Relaxed structures: P63/mmc LiO(10-10) on P-3m1 SnS2(0001)

2 cells of LiO(10-10) on 4 of SnS2(0001), with [1-210] along [1-100]; the film is strained by +2.3% and −3.1% in the plane and −0.3% along its normal. The learned potential PET-MAD placed the film on the substrate, for up to three pairs of terminations. DFT then relaxed up to 6 Å on each side of the interface, with the rest of the substrate held and the rest of the film rigid, and the same atoms of each slab alone.

The interface (48 Li, 48 O, 32 S and 16 Sn atoms), relaxed in r2SCAN+rVV10:
144
Lattice="0 6.3461 0 -7.3279 0 0 0 0 53.76" pbc="T T F"
S -5.494 1.06 7.112
S -1.83 1.06 7.112
S -7.326 4.234 7.112
S -3.662 4.234 7.112
Sn -7.326 0.003 8.576
Sn -3.662 0.003 8.576
Sn -5.494 3.176 8.576
Sn -1.83 3.176 8.576
S -3.664 2.118 10.04
S 0 2.118 10.04
S -5.496 5.291 10.04
S -1.832 5.291 10.04
S -5.496 1.058 13.037
S -1.832 1.058 13.037
S -3.664 4.231 13.037
S 0 4.231 13.037
Sn -3.664 0 14.5
Sn 0 0 14.5
Sn -5.496 3.173 14.5
Sn -1.832 3.173 14.5
S -3.664 2.115 15.964
S 0 2.115 15.964
S -5.496 5.288 15.964
S -1.832 5.288 15.964
S -5.496 1.058 18.965
S -1.832 1.058 18.965
S -3.664 4.231 18.965
S 0 4.231 18.965
Sn -3.664 0 20.428
Sn 0 0 20.428
Sn -5.496 3.173 20.428
Sn -1.832 3.173 20.428
S -3.664 2.115 21.892
S 0 2.115 21.892
S -5.496 5.288 21.892
S -1.832 5.288 21.892
S -5.499 1.028 24.842
S -1.836 1.067 24.868
S -3.65 4.221 24.856
S -0.021 4.221 24.856
Sn -5.5 3.14 26.267
Sn -1.835 3.178 26.348
Sn -3.652 6.338 26.315
Sn -0.019 6.339 26.315
S -5.5 5.258 27.728
S -7.311 2.096 27.798
S -3.688 2.096 27.797
S -1.835 5.282 27.819
Li -5.498 2.041 30.025
Li -5.498 5.219 30.129
O -6.263 0.467 30.861
O -4.734 0.468 30.862
O -6.261 3.621 30.859
O -4.735 3.623 30.859
Li -3.64 2.043 31.791
Li -0.029 2.041 31.79
Li -3.618 5.22 31.798
Li -0.052 5.218 31.797
Li -5.498 0.46 32.636
O -2.587 0.456 32.6
O -1.083 0.456 32.599
Li -5.499 3.628 32.637
O -2.587 3.632 32.598
O -1.083 3.632 32.598
O -6.259 2.039 33.519
O -4.738 2.05 33.52
Li -1.835 2.044 33.485
O -6.259 5.211 33.514
O -4.738 5.222 33.515
Li -1.835 5.217 33.494
Li -3.655 0.462 34.397
Li -0.014 0.455 34.396
Li -3.655 3.632 34.398
Li -0.014 3.625 34.396
Li -5.499 2.043 35.299
O -2.594 2.04 35.303
O -1.076 2.049 35.303
Li -5.499 5.216 35.296
O -2.595 5.213 35.305
O -1.075 5.222 35.305
O -6.258 0.409 36.175
O -4.74 0.504 36.178
Li -1.835 0.459 36.195
O -6.258 3.582 36.175
Li -1.835 3.632 36.195
O -4.74 3.677 36.178
Li -3.668 2.043 37.083
Li -0.003 2.041 37.079
Li -3.668 5.216 37.083
Li -0.003 5.215 37.079
O -2.595 0.41 37.987
Li -5.499 0.458 37.968
O -1.076 0.507 37.987
Li -5.499 3.631 37.968
O -2.595 3.583 37.987
O -1.076 3.68 37.987
O -6.258 1.995 38.853
Li -1.835 2.045 38.873
O -4.74 2.091 38.856
O -6.258 5.169 38.853
Li -1.835 5.218 38.873
O -4.74 5.264 38.856
Li -3.668 0.456 39.761
Li -0.003 0.455 39.758
Li -3.668 3.629 39.761
Li -0.003 3.628 39.758
Li -5.499 2.044 40.646
Li -5.499 5.217 40.646
O -2.595 1.997 40.665
O -1.076 2.093 40.666
O -2.595 5.17 40.665
O -1.076 5.266 40.666
O -6.258 0.409 41.531
O -4.74 0.504 41.535
O -6.258 3.582 41.531
O -4.74 3.677 41.535
Li -1.835 0.459 41.551
Li -1.835 3.632 41.551
Li -7.309 2.028 42.428
Li -3.691 2.06 42.43
Li -7.309 5.201 42.428
Li -3.691 5.233 42.43
Li -5.499 0.459 43.34
O -2.59 0.46 43.323
O -1.073 0.461 43.325
Li -5.499 3.632 43.34
O -2.59 3.633 43.323
O -1.073 3.634 43.325
O -6.255 2.034 44.224
Li -1.832 2.047 44.195
O -4.738 2.052 44.227
O -6.255 5.207 44.224
O -4.738 5.226 44.227
Li -1.832 5.22 44.195
Li -7.281 0.448 44.998
Li -3.71 0.468 44.993
Li -7.281 3.621 44.998
Li -3.71 3.641 44.993
O -2.6 2.049 45.983
O -1.061 2.049 45.987
O -2.6 5.222 45.983
O -1.061 5.222 45.987
Li -1.831 0.465 46.683
Li -1.831 3.638 46.683

The strained slab of P63/mmc LiO(10-10) alone (48 Li and 48 O atoms), relaxed in r2SCAN+rVV10:
96
Lattice="0 6.3461 0 -7.3279 0 0 0 0 30.24" pbc="T T F"
Li -5.498 2.045 6.828
Li -5.498 5.218 6.828
O -6.27 0.458 7.525
O -4.726 0.459 7.526
O -6.27 3.631 7.525
O -4.726 3.632 7.526
Li -3.611 2.04 8.538
Li -0.059 2.043 8.538
Li -3.611 5.213 8.538
Li -0.058 5.216 8.538
Li -5.499 0.456 9.326
O -2.591 0.454 9.303
O -1.078 0.456 9.302
Li -5.499 3.629 9.326
O -2.591 3.627 9.303
O -1.078 3.629 9.302
O -6.26 2.037 10.207
O -4.739 2.048 10.208
Li -1.836 2.042 10.201
O -6.26 5.21 10.207
O -4.739 5.222 10.208
Li -1.836 5.215 10.201
Li -3.654 0.457 11.105
Li -0.019 0.452 11.104
Li -3.653 3.631 11.105
Li -0.02 3.624 11.103
Li -5.501 2.041 11.994
O -2.597 2.038 12.004
O -1.076 2.047 12.004
Li -5.501 5.214 11.994
O -2.597 5.211 12.004
O -1.076 5.22 12.004
O -6.261 0.407 12.869
O -4.742 0.503 12.873
Li -1.837 0.457 12.889
O -6.261 3.58 12.869
Li -1.837 3.63 12.889
O -4.742 3.676 12.873
Li -3.67 2.041 13.778
Li -0.005 2.039 13.774
Li -3.67 5.214 13.778
Li -0.005 5.213 13.774
O -2.597 0.408 14.682
Li -5.502 0.456 14.663
O -1.079 0.505 14.682
Li -5.502 3.629 14.663
O -2.597 3.581 14.682
O -1.079 3.678 14.682
O -6.261 1.994 15.547
O -6.261 5.167 15.547
Li -1.837 2.043 15.568
O -4.742 2.089 15.551
Li -1.837 5.217 15.568
O -4.742 5.262 15.551
Li -3.67 0.454 16.456
Li -0.005 0.453 16.452
Li -3.67 3.627 16.456
Li -0.005 3.626 16.452
Li -5.502 2.042 17.341
Li -5.502 5.215 17.341
O -2.597 1.995 17.36
O -1.079 2.091 17.36
O -2.597 5.168 17.36
O -1.079 5.264 17.36
O -6.261 0.407 18.226
O -4.742 0.503 18.229
Li -1.837 0.457 18.246
O -6.261 3.58 18.226
Li -1.837 3.63 18.246
O -4.742 3.676 18.229
Li -7.312 2.026 19.123
Li -3.694 2.058 19.125
Li -7.312 5.199 19.123
Li -3.694 5.231 19.125
Li -5.502 0.457 20.034
O -2.592 0.458 20.018
O -1.076 0.459 20.02
Li -5.502 3.63 20.034
O -2.592 3.631 20.018
O -1.076 3.632 20.02
O -6.258 2.032 20.919
Li -1.835 2.045 20.889
O -4.74 2.051 20.921
O -6.258 5.205 20.919
O -4.74 5.224 20.921
Li -1.835 5.218 20.889
Li -7.284 0.446 21.693
Li -3.713 0.466 21.688
Li -7.284 3.619 21.693
Li -3.713 3.639 21.688
O -2.603 2.047 22.678
O -1.063 2.047 22.681
O -2.603 5.22 22.678
O -1.063 5.22 22.681
Li -1.834 0.463 23.378
Li -1.834 3.636 23.378
